Relaxed structures from a DFT study of SiH2Cl adsorbed on Mo(321)

They can include metastable forms and reference structures, such as a clean host or a free molecule. Learned potentials proposed many of the starting structures, and made any amorphous part.

A slab (ClH2Mo66Si), relaxed in rev-vdW-DF2 with the first 30 atoms held:
70
Lattice="9.9571 0 0 -1.9914 11.1768 0 0 0 25" pbc="T T F"
Mo 0 0 6
Mo 7.966 1.863 6
Mo 5.974 3.726 6
Mo 3.983 5.588 6
Mo 1.991 7.451 6
Mo 0 9.314 6
Mo 2.987 0.532 6.841
Mo 0.996 2.395 6.841
Mo 8.961 4.258 6.841
Mo 6.97 6.121 6.841
Mo 4.978 7.983 6.841
Mo 2.987 9.846 6.841
Mo 5.974 1.065 7.683
Mo 3.983 2.927 7.683
Mo 1.991 4.79 7.683
Mo 0 6.653 7.683
Mo 7.966 8.516 7.683
Mo 5.974 10.379 7.683
Mo 8.961 1.597 8.525
Mo 6.97 3.46 8.525
Mo 4.978 5.322 8.525
Mo 2.987 7.185 8.525
Mo 0.996 9.048 8.525
Mo -0.996 10.911 8.525
Mo 3.983 0.266 9.366
Mo 1.991 2.129 9.366
Mo 0 3.992 9.366
Mo 7.966 5.854 9.366
Mo 5.974 7.717 9.366
Mo 3.983 9.58 9.366
Mo 6.99 0.783 10.2
Mo 4.988 2.651 10.187
Mo 3.012 4.522 10.222
Mo 1.019 6.381 10.223
Mo -0.975 8.241 10.215
Mo 6.993 10.098 10.218
Mo 0.04 1.299 11.053
Mo 8.01 3.18 11.068
Mo 6.021 5.029 11.064
Mo 4.028 6.899 11.077
Mo 2.037 8.761 11.079
Mo 0.042 10.62 11.076
Mo 3.006 1.845 11.876
Mo 1.023 3.706 11.908
Mo -0.951 5.579 11.915
Mo 7.009 7.415 11.921
Mo 5.01 9.294 11.921
Mo 3.019 11.152 11.918
Mo 5.997 2.369 12.654
Mo 3.989 4.255 12.733
Mo 7.995 0.503 12.758
Mo 2.015 6.114 12.783
Mo 0.037 7.979 12.768
Mo 7.995 9.824 12.775
Mo 0.98 1.068 13.482
Mo 8.972 2.924 13.471
Mo 4.95 6.677 13.485
Mo 2.983 8.568 13.503
Mo 0.978 10.397 13.505
Mo 6.949 4.79 13.603
Mo 3.913 1.618 14.234
Mo 1.941 3.456 14.231
Mo -0.004 5.312 14.236
Mo 7.953 7.181 14.24
Mo 5.965 9.028 14.242
Mo 4.064 10.924 14.302
Si 6.034 2.847 15.048
H 6.35 4.389 15.472
H 4.55 2.781 15.716
Cl 6.938 1.345 16.38

A slab (ClH2Mo66Si), relaxed in rev-vdW-DF2 with the first 30 atoms held:
70
Lattice="9.9571 0 0 -1.9914 11.1768 0 0 0 25" pbc="T T F"
Mo 0 0 6
Mo 7.966 1.863 6
Mo 5.974 3.726 6
Mo 3.983 5.588 6
Mo 1.991 7.451 6
Mo 0 9.314 6
Mo 2.987 0.532 6.841
Mo 0.996 2.395 6.841
Mo 8.961 4.258 6.841
Mo 6.97 6.121 6.841
Mo 4.978 7.983 6.841
Mo 2.987 9.846 6.841
Mo 5.974 1.065 7.683
Mo 3.983 2.927 7.683
Mo 1.991 4.79 7.683
Mo 0 6.653 7.683
Mo 7.966 8.516 7.683
Mo 5.974 10.379 7.683
Mo 8.961 1.597 8.525
Mo 6.97 3.46 8.525
Mo 4.978 5.322 8.525
Mo 2.987 7.185 8.525
Mo 0.996 9.048 8.525
Mo -0.996 10.911 8.525
Mo 3.983 0.266 9.366
Mo 1.991 2.129 9.366
Mo 0 3.992 9.366
Mo 7.966 5.854 9.366
Mo 5.974 7.717 9.366
Mo 3.983 9.58 9.366
Mo 6.992 0.788 10.219
Mo 5 2.653 10.219
Mo 3.01 4.512 10.213
Mo 1.009 6.378 10.194
Mo -0.976 8.24 10.221
Mo 6.989 10.106 10.216
Mo 4.02 6.889 11.043
Mo 0.042 1.308 11.073
Mo 8.005 3.17 11.071
Mo 6.019 5.038 11.077
Mo 2.038 8.758 11.076
Mo 0.041 10.623 11.071
Mo 3.024 1.829 11.916
Mo 1.027 3.704 11.88
Mo -0.961 5.57 11.911
Mo 7.012 7.435 11.906
Mo 5.011 9.273 11.927
Mo 3.025 11.154 11.909
Mo 4.024 4.218 12.748
Mo 1.988 6.116 12.708
Mo 7.99 0.519 12.77
Mo 6.015 2.377 12.783
Mo 0.008 7.984 12.757
Mo 7.98 9.846 12.777
Mo 0.967 1.084 13.494
Mo 8.982 2.959 13.489
Mo 6.976 4.792 13.489
Mo 2.945 8.548 13.51
Mo 0.96 10.394 13.485
Mo 4.948 6.616 13.567
Mo 3.968 1.561 14.249
Mo -0.015 5.34 14.24
Mo 7.951 7.175 14.219
Mo 5.958 9.049 14.233
Mo 3.958 10.893 14.229
Mo 2.078 3.461 14.277
Si 2.94 5.816 15
H 4.565 6.098 15.328
H 2.923 4.314 15.741
Cl 2.219 6.865 16.715

A slab (ClH2Mo66Si), relaxed in rev-vdW-DF2 with the first 30 atoms held:
70
Lattice="9.9571 0 0 -1.9914 11.1768 0 0 0 25" pbc="T T F"
Mo 0 0 6
Mo 7.966 1.863 6
Mo 5.974 3.726 6
Mo 3.983 5.588 6
Mo 1.991 7.451 6
Mo 0 9.314 6
Mo 2.987 0.532 6.841
Mo 0.996 2.395 6.841
Mo 8.961 4.258 6.841
Mo 6.97 6.121 6.841
Mo 4.978 7.983 6.841
Mo 2.987 9.846 6.841
Mo 5.974 1.065 7.683
Mo 3.983 2.927 7.683
Mo 1.991 4.79 7.683
Mo 0 6.653 7.683
Mo 7.966 8.516 7.683
Mo 5.974 10.379 7.683
Mo 8.961 1.597 8.525
Mo 6.97 3.46 8.525
Mo 4.978 5.322 8.525
Mo 2.987 7.185 8.525
Mo 0.996 9.048 8.525
Mo -0.996 10.911 8.525
Mo 3.983 0.266 9.366
Mo 1.991 2.129 9.366
Mo 0 3.992 9.366
Mo 7.966 5.854 9.366
Mo 5.974 7.717 9.366
Mo 3.983 9.58 9.366
Mo 6.99 0.791 10.217
Mo 4.997 2.648 10.216
Mo 3.01 4.514 10.224
Mo 1.022 6.372 10.21
Mo -0.986 8.238 10.179
Mo 6.99 10.109 10.22
Mo 0.046 1.311 11.076
Mo 8.008 3.17 11.072
Mo 6.019 5.028 11.068
Mo 4.029 6.896 11.072
Mo 2.035 8.769 11.051
Mo 0.039 10.618 11.068
Mo 3.028 1.825 11.924
Mo 1.036 3.699 11.914
Mo -0.949 5.553 11.904
Mo 7.002 7.432 11.895
Mo 5.034 9.296 11.908
Mo 3.026 11.139 11.928
Mo -0.009 7.971 12.661
Mo 7.979 9.852 12.749
Mo 7.985 0.531 12.784
Mo 6.013 2.383 12.764
Mo 4.019 4.243 12.78
Mo 2.026 6.086 12.785
Mo 0.951 1.101 13.506
Mo 8.948 2.967 13.5
Mo 6.97 4.812 13.493
Mo 5.001 6.629 13.482
Mo 3.017 8.484 13.528
Mo 0.946 10.44 13.613
Mo 3.97 1.592 14.244
Mo 1.974 3.444 14.244
Mo 7.943 7.199 14.206
Mo 5.976 9.044 14.217
Mo 3.984 10.925 14.232
Mo 0.074 5.312 14.285
Si 0.949 8.148 14.878
H 2.535 8.153 15.348
H 0.626 9.684 15.42
Cl 0.209 6.847 16.514

A slab (ClH2Mo66Si), relaxed in rev-vdW-DF2 with the first 30 atoms held:
70
Lattice="9.9571 0 0 -1.9914 11.1768 0 0 0 25" pbc="T T F"
Mo 0 0 6
Mo 7.966 1.863 6
Mo 5.974 3.726 6
Mo 3.983 5.588 6
Mo 1.991 7.451 6
Mo 0 9.314 6
Mo 2.987 0.532 6.841
Mo 0.996 2.395 6.841
Mo 8.961 4.258 6.841
Mo 6.97 6.121 6.841
Mo 4.978 7.983 6.841
Mo 2.987 9.846 6.841
Mo 5.974 1.065 7.683
Mo 3.983 2.927 7.683
Mo 1.991 4.79 7.683
Mo 0 6.653 7.683
Mo 7.966 8.516 7.683
Mo 5.974 10.379 7.683
Mo 8.961 1.597 8.525
Mo 6.97 3.46 8.525
Mo 4.978 5.322 8.525
Mo 2.987 7.185 8.525
Mo 0.996 9.048 8.525
Mo -0.996 10.911 8.525
Mo 3.983 0.266 9.366
Mo 1.991 2.129 9.366
Mo 0 3.992 9.366
Mo 7.966 5.854 9.366
Mo 5.974 7.717 9.366
Mo 3.983 9.58 9.366
Mo 6.987 0.795 10.229
Mo 5 2.651 10.217
Mo 2.989 4.523 10.191
Mo 1.007 6.382 10.217
Mo -0.98 8.26 10.21
Mo 6.994 10.111 10.221
Mo 6.007 5.032 11.043
Mo 0.043 1.316 11.07
Mo 8.008 3.177 11.082
Mo 4.028 6.901 11.062
Mo 2.036 8.764 11.064
Mo 0.039 10.631 11.071
Mo 3.001 1.857 11.876
Mo 1.011 3.733 11.918
Mo -0.982 5.606 11.852
Mo 7 7.428 11.923
Mo 5.017 9.284 11.911
Mo 3.019 11.156 11.925
Mo 3.941 4.26 12.657
Mo 1.981 6.133 12.743
Mo 7.993 0.521 12.779
Mo 5.989 2.374 12.815
Mo 0.014 7.977 12.768
Mo 7.978 9.841 12.768
Mo 1.024 1.133 13.494
Mo 8.981 2.943 13.474
Mo 4.947 6.656 13.536
Mo 2.962 8.514 13.474
Mo 0.96 10.389 13.466
Mo 6.969 4.793 13.558
Mo 7.974 7.192 14.234
Mo 5.933 9.04 14.238
Mo 4.028 1.625 14.334
Mo 2.074 3.47 14.321
Mo -0.019 5.384 14.299
Mo 3.932 10.868 14.265
H 8.311 4.167 14.826
Si 5.012 3.921 14.9
H 4.94 0.587 15.625
Cl 1.244 4.67 16.299
